Relaxed structures from a DFT study of these cases:
- the reaction Hf(OCH3)2* + CH3OH(g) → Hf(OCH3)3* + H* (on O) at a top Hf atom (originally bonded to 6 O) on bare monoclinic HfO2(-111)
- a top Hf atom (originally bonded to 6 O) carrying 3 OCH3 (the surface has 3 H on its O atoms) on bare monoclinic HfO2(-111)
- a top Hf atom (originally bonded to 6 O) carrying 2 OCH3 (the surface has 2 H on its O atoms) on bare monoclinic HfO2(-111)

They can include metastable forms and reference structures, such as a clean host or a free molecule. Learned potentials proposed many of the starting structures, and made any amorphous part.

A slab (C2H8Hf36O74), relaxed in r2SCAN+rVV10 with the first 36 atoms held:
120
Lattice="11.8704 0 0 -4.9449 11.0328 0 0 0 27.5" pbc="T T F"
O 7.925 3.174 6
O 2.319 6.852 6
O -3.286 10.529 6
O 10.59 0.415 6.448
O 4.985 4.093 6.448
O -0.62 7.771 6.448
O 4.385 0.5 6.553
O -1.22 4.177 6.553
O 5.045 7.855 6.553
O 8.164 0.628 6.949
Hf 9.442 2.306 6.904
O 2.559 4.306 6.949
Hf 3.837 5.984 6.904
O -3.046 7.983 6.949
Hf -1.768 9.662 6.904
O 1.771 1.988 7.136
O 8.036 5.665 7.136
O 2.431 9.343 7.136
Hf 3.791 2.556 7.16
Hf -1.815 6.234 7.16
Hf 4.451 9.911 7.16
Hf 6.25 0.095 7.445
Hf 0.579 0.316 7.425
Hf 0.645 3.773 7.445
Hf 6.844 3.994 7.425
Hf 6.91 7.45 7.445
Hf 1.239 7.671 7.425
O 5.826 2.099 7.943
O 0.221 5.776 7.943
O 6.486 9.454 7.943
O -0.571 2.208 8.154
O 5.695 5.886 8.154
O 0.089 9.564 8.154
O 8.513 3.061 8.492
O 2.908 6.738 8.492
O -2.697 10.416 8.492
O 3.749 2.917 9.113
O -1.866 6.58 9.132
O 4.39 10.252 9.137
O 6.645 0.168 9.5
O 1.029 3.87 9.502
O 7.301 7.547 9.499
O 0.222 0.269 9.743
O 6.485 3.947 9.741
O 0.902 7.639 9.72
Hf 5.507 2.023 10.033
Hf -0.122 5.706 10.025
Hf 6.142 9.392 10.03
O 4.217 0.418 10.152
O -1.384 4.117 10.216
O 4.874 7.785 10.174
Hf -0.303 2.273 10.349
Hf 6.001 5.923 10.298
Hf 0.364 9.605 10.265
Hf 8.528 3.544 10.521
Hf 2.949 7.211 10.475
Hf -2.674 10.887 10.457
O 9.643 1.673 10.568
O 4.06 5.35 10.629
O -1.566 9.039 10.584
Hf 2.77 3.766 10.702
Hf 8.376 0.117 10.757
Hf -2.848 7.432 10.752
O 1.773 1.836 11.011
O 8.045 5.531 11.041
O 2.428 9.189 11.069
O 7.234 1.919 11.267
O 1.621 5.63 11.266
O -3.987 9.289 11.286
O 4.403 2.75 11.596
O -1.052 6.614 11.625
O 5.171 10.234 11.652
O 6.071 6.538 12.275
O 0.437 10.119 12.303
O -0.244 2.663 12.369
O 8.901 3.584 12.602
O 3.217 7.283 12.612
O -2.349 10.952 12.58
O 2.433 3.702 12.792
O -3.152 7.389 12.841
O 8.016 0.02 12.859
O 6.326 3.873 13.046
Hf 1.45 1.748 13.183
Hf 2.192 9.105 13.217
Hf 1.986 5.682 13.317
Hf -3.589 9.355 13.335
Hf 7.648 2.082 13.403
Hf 7.679 5.386 13.39
Hf 4.467 3.276 13.525
O 0.274 0.112 13.616
Hf -1.099 6.94 13.58
Hf 5.162 10.602 13.616
O 0.932 7.54 13.734
O 0.101 5.176 13.835
Hf -0.587 10.928 13.793
O 5.727 1.535 13.919
Hf 5.117 7.155 13.869
O 6.411 8.833 13.95
O 9.617 1.497 14.157
Hf -1.364 3.544 14.168
O 3.858 5.29 14.192
O -1.683 9.065 14.237
O 3.271 1.679 14.265
O -2.296 5.503 14.272
O 3.936 9.042 14.315
O 0.527 2.611 14.783
O 6.539 6.174 14.801
O 8.036 3.522 14.903
O 1.007 9.999 14.875
H 0.761 9.273 15.457
H 0.577 2.665 15.74
O -1.244 3.729 16.147
C 7.562 3.466 16.236
H 6.54 3.062 16.268
H 7.54 4.469 16.664
H 8.213 2.826 16.837
H -2.249 5.44 16.751
C -1.455 4.752 17.068
H -0.537 5.344 17.211
H -1.733 4.341 18.046

A slab (C2H8Hf36O74), relaxed in r2SCAN+rVV10 with the first 36 atoms held:
120
Lattice="11.8704 0 0 -4.9449 11.0328 0 0 0 27.5" pbc="T T F"
O 7.925 3.174 6
O 2.319 6.852 6
O -3.286 10.529 6
O 10.59 0.415 6.448
O 4.985 4.093 6.448
O -0.62 7.771 6.448
O 4.385 0.5 6.553
O -1.22 4.177 6.553
O 5.045 7.855 6.553
O 8.164 0.628 6.949
Hf 9.442 2.306 6.904
O 2.559 4.306 6.949
Hf 3.837 5.984 6.904
O -3.046 7.983 6.949
Hf -1.768 9.662 6.904
O 1.771 1.988 7.136
O 8.036 5.665 7.136
O 2.431 9.343 7.136
Hf 3.791 2.556 7.16
Hf -1.815 6.234 7.16
Hf 4.451 9.911 7.16
Hf 6.25 0.095 7.445
Hf 0.579 0.316 7.425
Hf 0.645 3.773 7.445
Hf 6.844 3.994 7.425
Hf 6.91 7.45 7.445
Hf 1.239 7.671 7.425
O 5.826 2.099 7.943
O 0.221 5.776 7.943
O 6.486 9.454 7.943
O -0.571 2.208 8.154
O 5.695 5.886 8.154
O 0.089 9.564 8.154
O 8.513 3.061 8.492
O 2.908 6.738 8.492
O -2.697 10.416 8.492
O 3.75 2.921 9.11
O -1.866 6.582 9.133
O 4.39 10.253 9.137
O 6.645 0.167 9.499
O 1.027 3.871 9.501
O 7.303 7.549 9.5
O 0.222 0.269 9.742
O 6.485 3.947 9.739
O 0.902 7.641 9.72
Hf 5.509 2.023 10.033
Hf -0.123 5.709 10.026
Hf 6.142 9.392 10.031
O 4.216 0.417 10.145
O -1.383 4.117 10.22
O 4.873 7.786 10.169
Hf -0.306 2.273 10.345
Hf 6.004 5.923 10.302
Hf 0.364 9.607 10.265
Hf 8.526 3.545 10.524
Hf 2.95 7.215 10.473
Hf -2.673 10.884 10.453
O 9.644 1.674 10.568
O 4.062 5.352 10.633
O -1.566 9.038 10.585
Hf 2.771 3.771 10.695
Hf 8.375 0.119 10.758
Hf -2.849 7.431 10.758
O 1.768 1.837 11.005
O 8.049 5.532 11.042
O 2.429 9.192 11.068
O 7.235 1.917 11.265
O 1.621 5.635 11.263
O -3.986 9.29 11.29
O 4.389 2.735 11.589
O -1.052 6.612 11.631
O 5.175 10.238 11.654
O 6.078 6.561 12.269
O 0.439 10.128 12.301
O -0.245 2.659 12.376
O 8.905 3.578 12.603
O 3.22 7.291 12.611
O -2.346 10.954 12.574
O 2.437 3.707 12.782
O 8.017 0.025 12.861
O -3.148 7.39 12.851
O 6.312 3.894 12.98
Hf 1.468 1.746 13.164
Hf 2.193 9.111 13.216
Hf 1.994 5.688 13.314
Hf -3.587 9.36 13.339
Hf 7.65 2.091 13.407
Hf 7.677 5.382 13.4
Hf 4.476 3.285 13.511
O 0.283 0.125 13.636
Hf -1.102 6.939 13.587
Hf 5.164 10.611 13.617
O 0.933 7.546 13.73
O 0.113 5.184 13.843
Hf -0.585 10.935 13.791
O 5.724 1.551 13.91
Hf 5.12 7.166 13.862
O 6.414 8.844 13.954
Hf -1.327 3.548 14.147
O 9.615 1.503 14.162
O 3.861 5.296 14.187
O -1.682 9.074 14.239
O 3.27 1.682 14.264
O -2.288 5.491 14.275
O 3.938 9.05 14.315
O 0.582 2.663 14.773
O 6.531 6.18 14.797
O 7.922 3.551 14.881
O 1.009 10.01 14.874
H 0.763 9.283 15.455
H 0.771 2.574 15.707
O -1.449 3.561 16.115
C 7.526 3.592 16.234
H 6.449 3.792 16.311
H 7.752 2.641 16.727
H 8.064 4.39 16.749
H 10.558 1.634 16.852
C -1.152 2.684 17.143
H -0.106 2.781 17.489
H 10.089 2.886 18.019

A slab (C2H8Hf36O74), relaxed in r2SCAN+rVV10 with the first 36 atoms held:
120
Lattice="11.8704 0 0 -4.9449 11.0328 0 0 0 27.5" pbc="T T F"
O 7.925 3.174 6
O 2.319 6.852 6
O -3.286 10.529 6
O 10.59 0.415 6.448
O 4.985 4.093 6.448
O -0.62 7.771 6.448
O 4.385 0.5 6.553
O -1.22 4.177 6.553
O 5.045 7.855 6.553
O 8.164 0.628 6.949
Hf 9.442 2.306 6.904
O 2.559 4.306 6.949
Hf 3.837 5.984 6.904
O -3.046 7.983 6.949
Hf -1.768 9.662 6.904
O 1.771 1.988 7.136
O 8.036 5.665 7.136
O 2.431 9.343 7.136
Hf 3.791 2.556 7.16
Hf -1.815 6.234 7.16
Hf 4.451 9.911 7.16
Hf 6.25 0.095 7.445
Hf 0.579 0.316 7.425
Hf 0.645 3.773 7.445
Hf 6.844 3.994 7.425
Hf 6.91 7.45 7.445
Hf 1.239 7.671 7.425
O 5.826 2.099 7.943
O 0.221 5.776 7.943
O 6.486 9.454 7.943
O -0.571 2.208 8.154
O 5.695 5.886 8.154
O 0.089 9.564 8.154
O 8.513 3.061 8.492
O 2.908 6.738 8.492
O -2.697 10.416 8.492
O 3.752 2.92 9.113
O -1.871 6.57 9.126
O 4.393 10.257 9.137
O 6.65 0.187 9.505
O 1.028 3.861 9.498
O 7.29 7.546 9.492
O 0.222 0.266 9.738
O 6.48 3.941 9.73
O 0.897 7.634 9.727
Hf 5.505 2.027 10.034
Hf -0.125 5.709 10.024
Hf 6.139 9.385 10.024
O 4.216 0.422 10.127
O -1.374 4.106 10.222
O 4.868 7.784 10.187
Hf -0.3 2.252 10.32
Hf 5.992 5.918 10.294
Hf 0.376 9.607 10.266
Hf 8.533 3.557 10.514
Hf 2.937 7.229 10.501
Hf -2.656 10.877 10.457
O 9.647 1.681 10.59
O 4.053 5.347 10.631
O -1.559 9.029 10.586
Hf 2.77 3.769 10.698
Hf -2.855 7.423 10.737
Hf 8.37 0.108 10.769
O 1.775 1.829 11.001
O 8.027 5.527 11.013
O 2.427 9.202 11.069
O 7.249 1.952 11.285
O 1.606 5.616 11.264
O -3.987 9.276 11.275
O 4.398 2.75 11.602
O -1.083 6.598 11.617
O 5.18 10.234 11.647
O 6.056 6.521 12.285
O 0.432 10.175 12.266
O -0.226 2.598 12.383
O 8.969 3.676 12.64
O 3.196 7.242 12.628
O -2.36 10.942 12.572
O 2.401 3.682 12.788
O -3.174 7.344 12.821
O 8.037 0.058 12.861
O 6.334 3.895 13.022
Hf 1.53 1.687 13.159
Hf 1.934 5.672 13.307
Hf 2.103 9.186 13.33
Hf -3.591 9.346 13.313
Hf 7.629 2.117 13.398
Hf 7.615 5.434 13.434
Hf 4.457 3.289 13.529
Hf -1.104 7.006 13.571
O 0.886 7.508 13.636
Hf 5.166 10.569 13.605
O 0.285 0.096 13.655
O -0.031 5.162 13.793
Hf 5.041 7.166 13.846
O 6.396 8.807 13.902
Hf -0.483 10.892 13.864
O 5.752 1.616 13.962
Hf -1.286 3.358 14.036
O 9.63 1.492 14.178
O 3.802 5.269 14.196
O -1.693 9.03 14.174
O 3.292 1.683 14.279
O 3.94 9.045 14.31
O -2.455 5.868 14.65
O 0.562 2.565 14.791
O 6.436 6.158 14.816
O 1.013 10.006 14.764
O 8.058 3.603 14.878
H -2.165 5.256 15.384
H 0.79 2.507 15.719
O -1.382 3.957 15.99
C 7.604 3.555 16.219
H 6.507 3.562 16.253
H 0.43 4.829 16.504
H 7.978 2.653 16.713
H 7.963 4.428 16.767
C -0.419 4.283 16.944
H -0.025 3.384 17.443
H -0.853 4.911 17.73

A slab (C2H8Hf36O74), relaxed in r2SCAN+rVV10 with the first 36 atoms held:
120
Lattice="11.8704 0 0 -4.9449 11.0328 0 0 0 27.5" pbc="T T F"
O 7.925 3.174 6
O 2.319 6.852 6
O -3.286 10.529 6
O 10.59 0.415 6.448
O 4.985 4.093 6.448
O -0.62 7.771 6.448
O 4.385 0.5 6.553
O -1.22 4.177 6.553
O 5.045 7.855 6.553
O 8.164 0.628 6.949
Hf 9.442 2.306 6.904
O 2.559 4.306 6.949
Hf 3.837 5.984 6.904
O -3.046 7.983 6.949
Hf -1.768 9.662 6.904
O 1.771 1.988 7.136
O 8.036 5.665 7.136
O 2.431 9.343 7.136
Hf 3.791 2.556 7.16
Hf -1.815 6.234 7.16
Hf 4.451 9.911 7.16
Hf 6.25 0.095 7.445
Hf 0.579 0.316 7.425
Hf 0.645 3.773 7.445
Hf 6.844 3.994 7.425
Hf 6.91 7.45 7.445
Hf 1.239 7.671 7.425
O 5.826 2.099 7.943
O 0.221 5.776 7.943
O 6.486 9.454 7.943
O -0.571 2.208 8.154
O 5.695 5.886 8.154
O 0.089 9.564 8.154
O 8.513 3.061 8.492
O 2.908 6.738 8.492
O -2.697 10.416 8.492
O 3.752 2.92 9.113
O -1.871 6.57 9.126
O 4.393 10.258 9.137
O 6.65 0.187 9.505
O 1.028 3.861 9.498
O 7.29 7.546 9.492
O 0.222 0.265 9.738
O 6.48 3.941 9.73
O 0.897 7.634 9.726
Hf 5.505 2.027 10.035
Hf -0.126 5.709 10.025
Hf 6.139 9.385 10.024
O 4.216 0.422 10.126
O -1.374 4.106 10.222
O 4.868 7.785 10.188
Hf -0.299 2.252 10.319
Hf 5.992 5.917 10.295
Hf 0.376 9.607 10.266
Hf 8.533 3.557 10.514
Hf 2.937 7.229 10.501
Hf -2.656 10.877 10.457
O 9.647 1.682 10.591
O 4.053 5.347 10.631
O -1.56 9.03 10.586
Hf 2.769 3.769 10.698
Hf -2.855 7.423 10.738
Hf 8.37 0.109 10.77
O 1.776 1.829 11
O 8.028 5.528 11.012
O 2.427 9.202 11.069
O 7.249 1.952 11.285
O 1.606 5.616 11.264
O -3.987 9.274 11.275
O 4.397 2.749 11.602
O -1.083 6.598 11.618
O 5.18 10.236 11.647
O 6.057 6.522 12.285
O 0.432 10.175 12.266
O -0.223 2.6 12.382
O 8.969 3.677 12.641
O 3.195 7.242 12.627
O -2.361 10.942 12.571
O 2.401 3.682 12.788
O -3.174 7.343 12.823
O 8.038 0.059 12.861
O 6.333 3.896 13.016
Hf 1.531 1.687 13.159
Hf 1.934 5.672 13.307
Hf 2.103 9.186 13.33
Hf -3.591 9.346 13.314
Hf 7.629 2.117 13.398
Hf 7.614 5.433 13.436
Hf 4.457 3.29 13.528
Hf -1.104 7.005 13.572
O 0.886 7.508 13.638
Hf 5.166 10.569 13.606
O 0.286 0.096 13.657
O -0.031 5.162 13.792
Hf 5.041 7.166 13.846
O 6.396 8.808 13.903
Hf -0.483 10.892 13.865
O 5.753 1.618 13.962
Hf -1.284 3.359 14.033
O 9.63 1.494 14.178
O 3.802 5.27 14.196
O -1.693 9.03 14.174
O 3.293 1.682 14.278
O 3.939 9.046 14.309
O -2.455 5.867 14.652
O 0.566 2.569 14.791
O 6.435 6.158 14.816
O 1.014 10.008 14.764
O 8.049 3.604 14.879
H -2.168 5.254 15.386
H 0.774 2.478 15.721
O -1.384 3.951 15.988
C 7.599 3.559 16.221
H 6.504 3.505 16.259
H 0.42 4.831 16.515
H 8.022 2.689 16.732
H 7.908 4.463 16.75
C -0.425 4.274 16.947
H -0.024 3.373 17.437
H -0.867 4.889 17.74

A slab (C3H12Hf36O75), relaxed in r2SCAN+rVV10 with the first 36 atoms held:
126
Lattice="11.8704 0 0 -4.9449 11.0328 0 0 0 27.5" pbc="T T F"
O 7.925 3.174 6
O 2.319 6.852 6
O -3.286 10.529 6
O 10.59 0.415 6.448
O 4.985 4.093 6.448
O -0.62 7.771 6.448
O 4.385 0.5 6.553
O -1.22 4.177 6.553
O 5.045 7.855 6.553
O 8.164 0.628 6.949
Hf 9.442 2.306 6.904
O 2.559 4.306 6.949
Hf 3.837 5.984 6.904
O -3.046 7.983 6.949
Hf -1.768 9.662 6.904
O 1.771 1.988 7.136
O 8.036 5.665 7.136
O 2.431 9.343 7.136
Hf 3.791 2.556 7.16
Hf -1.815 6.234 7.16
Hf 4.451 9.911 7.16
Hf 6.25 0.095 7.445
Hf 0.579 0.316 7.425
Hf 0.645 3.773 7.445
Hf 6.844 3.994 7.425
Hf 6.91 7.45 7.445
Hf 1.239 7.671 7.425
O 5.826 2.099 7.943
O 0.221 5.776 7.943
O 6.486 9.454 7.943
O -0.571 2.208 8.154
O 5.695 5.886 8.154
O 0.089 9.564 8.154
O 8.513 3.061 8.492
O 2.908 6.738 8.492
O -2.697 10.416 8.492
O 3.728 2.897 9.134
O -1.882 6.559 9.127
O 4.39 10.212 9.138
O 6.634 0.164 9.496
O 1.026 3.843 9.493
O 7.295 7.528 9.501
O 0.23 0.259 9.72
O 6.507 3.941 9.743
O 0.889 7.628 9.721
Hf 5.478 2.026 10.032
Hf 6.149 9.36 10.03
Hf -0.128 5.713 10.076
O 4.208 0.448 10.208
Hf -0.277 2.226 10.243
O -1.373 4.086 10.274
Hf 5.987 5.912 10.273
O 4.885 7.773 10.26
Hf 0.37 9.592 10.268
O 9.625 1.647 10.524
Hf 8.547 3.498 10.498
Hf 2.915 7.183 10.503
Hf -2.681 10.919 10.499
O 4.055 5.345 10.554
O -1.583 9.07 10.557
Hf 8.369 0.061 10.747
Hf -2.805 7.453 10.748
Hf 2.751 3.779 10.757
O 1.723 1.872 11.074
O 8.078 5.498 11.062
O 2.416 9.171 11.079
O 7.194 1.876 11.288
O 1.637 5.598 11.255
O -3.991 9.288 11.285
O 4.528 2.921 11.642
O -1.088 6.668 11.607
O 5.203 10.237 11.651
O -0.363 2.437 12.314
O 6.062 6.309 12.305
O 0.377 10.075 12.276
O 8.733 3.497 12.604
O 3.245 7.181 12.636
O -2.433 10.959 12.621
H -1.157 2.86 12.676
O 8.075 0 12.834
O 2.43 3.689 12.863
O -3.188 7.363 12.859
Hf 7.84 5.335 13.23
Hf 2.038 9.145 13.339
Hf -3.609 9.376 13.334
Hf 1.362 1.804 13.424
Hf 7.583 1.991 13.356
O 0.004 5.143 13.448
Hf 1.988 5.664 13.472
Hf 4.471 3.224 13.605
O 0.892 7.487 13.596
Hf 5.142 10.468 13.63
Hf -1.165 6.993 13.687
O 0.216 0.076 13.835
O 5.675 1.48 13.761
O 6.519 3.799 13.799
Hf 5.014 7.108 13.768
O 6.353 8.735 13.794
Hf -0.561 10.849 13.852
O 4.036 5.263 14.204
O -1.76 9.04 14.234
O 3.272 1.689 14.347
O -2.334 5.391 14.305
O 3.92 8.965 14.307
O 9.285 1.284 14.523
O 0.976 10 14.761
O 0.469 2.724 14.88
O 6.638 6.257 14.881
H 9.746 1.878 15.158
Hf -0.512 4.428 15.224
H 6.396 5.502 15.429
O 1.55 5.136 15.504
O -0.721 6.525 15.777
H 7.941 3.045 16.239
O 9.982 3.4 16.286
H 1.063 7.49 16.271
H 2.502 3.52 16.381
C 2.358 4.595 16.537
H 8.413 4.708 16.649
H 3.33 5.092 16.559
C 0.038 7.366 16.631
H -0.424 8.354 16.674
C 8.694 3.654 16.769
H 1.873 4.745 17.508
H 0.065 6.94 17.639
H 8.622 3.39 17.83

A slab (C3H12Hf36O75), relaxed in r2SCAN+rVV10 with the first 36 atoms held:
126
Lattice="11.8704 0 0 -4.9449 11.0328 0 0 0 27.5" pbc="T T F"
O 7.925 3.174 6
O 2.319 6.852 6
O -3.286 10.529 6
O 10.59 0.415 6.448
O 4.985 4.093 6.448
O -0.62 7.771 6.448
O 4.385 0.5 6.553
O -1.22 4.177 6.553
O 5.045 7.855 6.553
O 8.164 0.628 6.949
Hf 9.442 2.306 6.904
O 2.559 4.306 6.949
Hf 3.837 5.984 6.904
O -3.046 7.983 6.949
Hf -1.768 9.662 6.904
O 1.771 1.988 7.136
O 8.036 5.665 7.136
O 2.431 9.343 7.136
Hf 3.791 2.556 7.16
Hf -1.815 6.234 7.16
Hf 4.451 9.911 7.16
Hf 6.25 0.095 7.445
Hf 0.579 0.316 7.425
Hf 0.645 3.773 7.445
Hf 6.844 3.994 7.425
Hf 6.91 7.45 7.445
Hf 1.239 7.671 7.425
O 5.826 2.099 7.943
O 0.221 5.776 7.943
O 6.486 9.454 7.943
O -0.571 2.208 8.154
O 5.695 5.886 8.154
O 0.089 9.564 8.154
O 8.513 3.061 8.492
O 2.908 6.738 8.492
O -2.697 10.416 8.492
O 3.733 2.897 9.135
O -1.856 6.578 9.126
O 4.389 10.263 9.137
O 6.646 0.174 9.5
O 1.036 3.856 9.496
O 7.292 7.542 9.496
O 0.235 0.276 9.719
O 6.487 3.943 9.745
O 0.885 7.617 9.734
Hf 5.515 2.017 10.043
Hf 6.127 9.391 10.03
Hf -0.133 5.692 10.051
O 4.218 0.44 10.185
Hf -0.291 2.236 10.248
O -1.395 4.097 10.19
O 4.873 7.776 10.196
Hf 5.981 5.923 10.274
Hf 0.384 9.601 10.27
Hf 8.527 3.519 10.514
Hf 2.924 7.216 10.481
Hf -2.663 10.911 10.491
O 9.658 1.673 10.606
O 4.036 5.348 10.585
O -1.556 9.04 10.587
Hf 2.767 3.754 10.741
Hf -2.829 7.454 10.709
Hf 8.369 0.088 10.807
O 8.044 5.535 11.012
O 1.745 1.852 11.083
O 2.415 9.188 11.06
O -3.98 9.311 11.247
O 7.218 1.901 11.296
O 1.612 5.589 11.29
O 4.506 2.881 11.647
O 5.16 10.192 11.647
O -1.104 6.525 11.668
O -0.197 2.741 12.277
O 6.042 6.373 12.304
O 0.397 10.117 12.274
O 8.689 3.639 12.596
O 3.272 7.226 12.584
O -2.359 10.956 12.618
H -1.048 2.878 12.724
O -3.202 7.39 12.761
O 2.426 3.704 12.874
O 3.059 11.022 12.905
Hf 7.815 5.413 13.24
Hf 2.054 5.707 13.331
Hf 2.042 9.163 13.341
Hf -3.59 9.366 13.292
Hf 1.404 1.779 13.356
Hf 7.677 2.081 13.48
O 0.884 7.472 13.494
O 0.258 0.089 13.595
Hf 4.488 3.219 13.602
Hf -1.184 6.956 13.646
O 6.445 3.873 13.732
Hf 5.134 10.477 13.667
O 5.695 1.504 13.822
O 9.704 1.478 13.83
Hf 5.012 7.161 13.798
O 6.4 8.738 13.851
Hf -0.523 10.874 13.854
O -1.748 8.959 14.209
O 3.255 1.702 14.348
O 0.262 5.314 14.281
O 3.899 5.336 14.259
O 3.903 8.926 14.325
O -2.441 5.636 14.403
H 0.059 4.392 14.536
O 0.953 9.949 14.779
O 0.312 2.547 14.898
O 6.547 6.255 14.927
H 6.275 5.455 15.389
O 8.315 2.58 15.496
Hf 10.435 2.031 15.642
O 10.412 0.006 15.827
H 6.512 3.166 16.324
C 7.587 3.246 16.516
H 7.87 4.303 16.556
H 6.893 9.785 16.653
H 5.199 9.301 16.889
C 5.883 10.152 16.856
O 10.477 2.614 17.488
H 7.797 2.789 17.486
H 5.873 10.664 17.82
H 9.716 4.059 18.736
C 10.347 3.164 18.761
H -0.543 3.45 19.157
H 9.893 2.445 19.452

A slab (C3H12Hf36O75), relaxed in r2SCAN+rVV10 with the first 36 atoms held:
126
Lattice="11.8704 0 0 -4.9449 11.0328 0 0 0 27.5" pbc="T T F"
O 7.925 3.174 6
O 2.319 6.852 6
O -3.286 10.529 6
O 10.59 0.415 6.448
O 4.985 4.093 6.448
O -0.62 7.771 6.448
O 4.385 0.5 6.553
O -1.22 4.177 6.553
O 5.045 7.855 6.553
O 8.164 0.628 6.949
Hf 9.442 2.306 6.904
O 2.559 4.306 6.949
Hf 3.837 5.984 6.904
O -3.046 7.983 6.949
Hf -1.768 9.662 6.904
O 1.771 1.988 7.136
O 8.036 5.665 7.136
O 2.431 9.343 7.136
Hf 3.791 2.556 7.16
Hf -1.815 6.234 7.16
Hf 4.451 9.911 7.16
Hf 6.25 0.095 7.445
Hf 0.579 0.316 7.425
Hf 0.645 3.773 7.445
Hf 6.844 3.994 7.425
Hf 6.91 7.45 7.445
Hf 1.239 7.671 7.425
O 5.826 2.099 7.943
O 0.221 5.776 7.943
O 6.486 9.454 7.943
O -0.571 2.208 8.154
O 5.695 5.886 8.154
O 0.089 9.564 8.154
O 8.513 3.061 8.492
O 2.908 6.738 8.492
O -2.697 10.416 8.492
O 3.731 2.898 9.14
O -1.884 6.566 9.13
O 4.389 10.207 9.133
O 6.625 0.154 9.493
O 1.034 3.848 9.495
O 7.297 7.532 9.506
O 0.232 0.26 9.724
O 6.506 3.951 9.743
O 0.883 7.623 9.711
Hf 5.49 2.028 10.037
Hf 6.139 9.37 10.046
Hf -0.13 5.713 10.074
O 4.208 0.45 10.225
Hf -0.275 2.237 10.244
O -1.374 4.094 10.256
Hf 5.999 5.918 10.282
O 4.886 7.771 10.266
Hf 0.357 9.588 10.26
O 9.637 1.658 10.522
Hf 8.541 3.508 10.503
Hf 2.922 7.156 10.477
Hf -2.688 10.919 10.492
O 4.062 5.342 10.566
O -1.591 9.071 10.554
Hf 8.375 0.089 10.723
Hf 2.754 3.772 10.771
Hf -2.805 7.443 10.764
O 2.414 9.14 11.044
O 1.723 1.874 11.079
O 8.078 5.51 11.073
O 7.213 1.885 11.26
O 1.641 5.603 11.262
O -3.995 9.28 11.307
O -1.079 6.669 11.609
O 4.54 2.918 11.657
O 5.188 10.26 11.655
O -0.35 2.508 12.307
O 6.075 6.319 12.321
O 0.388 10.045 12.29
O 8.721 3.511 12.588
O 3.243 7.224 12.636
O -2.406 10.956 12.606
H -1.157 2.878 12.7
O 3.03 10.976 12.756
O 2.438 3.706 12.877
O -3.163 7.349 12.902
Hf 2.144 9.074 13.183
Hf 7.856 5.311 13.266
Hf 1.325 1.839 13.439
Hf 7.646 1.951 13.392
Hf -3.629 9.372 13.352
O 0.03 5.209 13.505
Hf 1.992 5.674 13.486
Hf 4.506 3.221 13.617
O 0.908 7.543 13.631
Hf -1.145 6.974 13.704
Hf 5.091 10.576 13.658
O 0.224 0.099 13.773
O 5.683 1.429 13.788
Hf 5.052 7.135 13.787
Hf -0.642 10.888 13.766
O 6.537 3.778 13.852
O 6.371 8.751 13.874
O 4.049 5.282 14.199
O 3.263 1.691 14.324
O 3.905 8.995 14.299
O -1.742 9.094 14.254
O 9.259 1.271 14.379
O -2.323 5.328 14.379
O 0.992 9.991 14.836
O 0.421 2.73 14.896
O 6.639 6.248 14.902
Hf -0.5 4.438 15.334
H 6.376 5.489 15.434
O 1.545 5.163 15.519
H 0.791 9.296 15.473
O -0.718 6.654 15.744
H 1.072 7.529 16.338
H 2.612 3.591 16.351
C 2.355 4.637 16.56
H 3.27 5.223 16.658
C 0.034 7.384 16.67
H -0.439 8.36 16.848
O -1.046 4.18 17.181
H 1.803 4.667 17.504
H 0.076 6.857 17.629
H -2.074 5.556 18.317
C -1.597 4.571 18.397
H 9.515 3.851 18.725
H -0.827 4.622 19.176
